Relaxed surfaces of PuCo2Si2 (I4/mmm)

Miller indices refer to the conventional cell with roughly a = 3.9 Å, c = 9.8 Å. A slab's termination, or an adsorbate's site, needn't be the most stable one. Unless it was free, the lattice is the bulk crystal's, which may come from another functional.

A (103) slab (12 Co, 6 Pu and 12 Si atoms), relaxed in RPBE:
30
Lattice="3.8747 0 0 0 15.3911 0 0 0 21.5891" pbc="T T F"
Co 1.937 1.688 7.988
Si 0 7.114 8.007
Co 0 9.384 7.988
Si 1.937 14.81 8.007
Pu 1.937 4.881 8.223
Pu 0 12.577 8.223
Si 0 2.552 8.594
Si 1.937 10.248 8.594
Co 0 0.208 8.898
Co 1.937 7.904 8.898
Co 0 6.427 10.194
Co 1.937 14.123 10.194
Si 0 4.168 10.5
Si 1.937 11.864 10.5
Pu 1.937 1.843 10.795
Pu 0 9.538 10.795
Si 1.937 7.213 11.089
Si 0 14.908 11.089
Co 1.937 4.954 11.395
Co 0 12.649 11.395
Co 0 3.477 12.691
Co 1.937 11.173 12.691
Si 0 1.133 12.995
Si 1.937 8.829 12.995
Pu 0 6.5 13.366
Pu 1.937 14.195 13.366
Co 1.937 1.997 13.601
Si 1.937 4.267 13.582
Co 0 9.693 13.601
Si 0 11.962 13.582

A (103) slab with N added as an adsorbate (24 Co, 1 N, 12 Pu and 24 Si atoms, net moment 0.8 μB), relaxed in RPBE with the first 32 atoms held:
61
Lattice="7.7494 0 0 0 15.3911 0 0 0 21.5891" pbc="T T F"
Co 1.937 1.688 6.738
Co 5.812 1.688 6.738
Co 0 9.384 6.738
Co 3.875 9.384 6.738
Si 0 7.114 6.757
Si 3.875 7.114 6.757
Si 1.937 14.81 6.757
Si 5.812 14.81 6.757
Pu 1.937 4.881 6.973
Pu 5.812 4.881 6.973
Pu 0 12.577 6.973
Pu 3.875 12.577 6.973
Si 0 2.552 7.344
Si 3.875 2.552 7.344
Si 1.937 10.248 7.344
Si 5.812 10.248 7.344
Co 0 0.208 7.648
Co 3.875 0.208 7.648
Co 1.937 7.904 7.648
Co 5.812 7.904 7.648
Co 0 6.427 8.944
Co 3.875 6.427 8.944
Co 1.937 14.123 8.944
Co 5.812 14.123 8.944
Si 0 4.168 9.25
Si 3.875 4.168 9.25
Si 1.937 11.864 9.25
Si 5.812 11.864 9.25
Pu 1.937 1.843 9.545
Pu 5.812 1.843 9.545
Pu 0 9.538 9.545
Pu 3.875 9.538 9.545
Si 3.876 14.91 9.84
Si 7.748 14.91 9.84
Si 1.937 7.21 9.851
Si 5.812 7.212 9.854
Co 1.937 4.941 10.104
Co 5.812 4.954 10.135
Co 0 12.653 10.147
Co 3.875 12.653 10.147
Co 0.003 3.48 11.429
Co 3.872 3.48 11.429
Co 1.937 11.193 11.437
Co 5.812 11.187 11.442
Si 0.001 1.142 11.748
Si 3.874 1.142 11.748
Si 5.812 8.836 11.746
Si 1.937 8.857 11.72
Pu 1.937 14.206 12.12
Pu 5.812 14.2 12.119
Si 1.937 4.265 12.319
Si 5.812 4.251 12.296
Pu 0.053 6.514 12.255
Pu 3.822 6.514 12.255
Co 0 9.711 12.337
Co 3.875 9.711 12.337
Si 0.001 11.976 12.339
Si 3.874 11.976 12.339
Co 1.937 2.011 12.353
Co 5.812 1.992 12.379
N 1.937 5.824 13.158

A (103) slab with O added as an adsorbate (24 Co, 1 O, 12 Pu and 24 Si atoms, net moment 0.4 μB), relaxed in RPBE with the first 32 atoms held:
61
Lattice="7.7494 0 0 0 15.3911 0 0 0 21.5891" pbc="T T F"
Co 1.937 1.688 6.738
Co 5.812 1.688 6.738
Co 0 9.384 6.738
Co 3.875 9.384 6.738
Si 0 7.114 6.757
Si 3.875 7.114 6.757
Si 1.937 14.81 6.757
Si 5.812 14.81 6.757
Pu 1.937 4.881 6.973
Pu 5.812 4.881 6.973
Pu 0 12.577 6.973
Pu 3.875 12.577 6.973
Si 0 2.552 7.344
Si 3.875 2.552 7.344
Si 1.937 10.248 7.344
Si 5.812 10.248 7.344
Co 0 0.208 7.648
Co 3.875 0.208 7.648
Co 1.937 7.904 7.648
Co 5.812 7.904 7.648
Co 0 6.427 8.944
Co 3.875 6.427 8.944
Co 1.937 14.123 8.944
Co 5.812 14.123 8.944
Si 0 4.168 9.25
Si 3.875 4.168 9.25
Si 1.937 11.864 9.25
Si 5.812 11.864 9.25
Pu 1.937 1.843 9.545
Pu 5.812 1.843 9.545
Pu 0 9.538 9.545
Pu 3.875 9.538 9.545
Si 1.939 7.214 9.84
Si 5.811 7.214 9.84
Si 0 14.9 9.851
Si 3.875 14.906 9.851
Co 1.937 4.956 10.147
Co 5.812 4.956 10.147
Co 0 12.637 10.13
Co 3.875 12.649 10.141
Co 0 3.491 11.44
Co 3.875 3.486 11.444
Co 1.937 11.179 11.434
Co 5.813 11.179 11.434
Si 3.875 1.137 11.748
Si 0 1.159 11.723
Si 1.94 8.837 11.749
Si 5.809 8.837 11.749
Pu 0 6.51 12.117
Pu 3.875 6.504 12.118
Pu 1.893 14.211 12.213
Pu 5.856 14.211 12.213
Co 1.938 2.01 12.349
Co 5.811 2.01 12.349
Si 1.937 4.277 12.336
Si 5.812 4.276 12.335
Si 0 11.935 12.315
Si 3.875 11.966 12.316
Co 0 9.692 12.364
Co 3.875 9.703 12.375
O 0 13.354 13.294
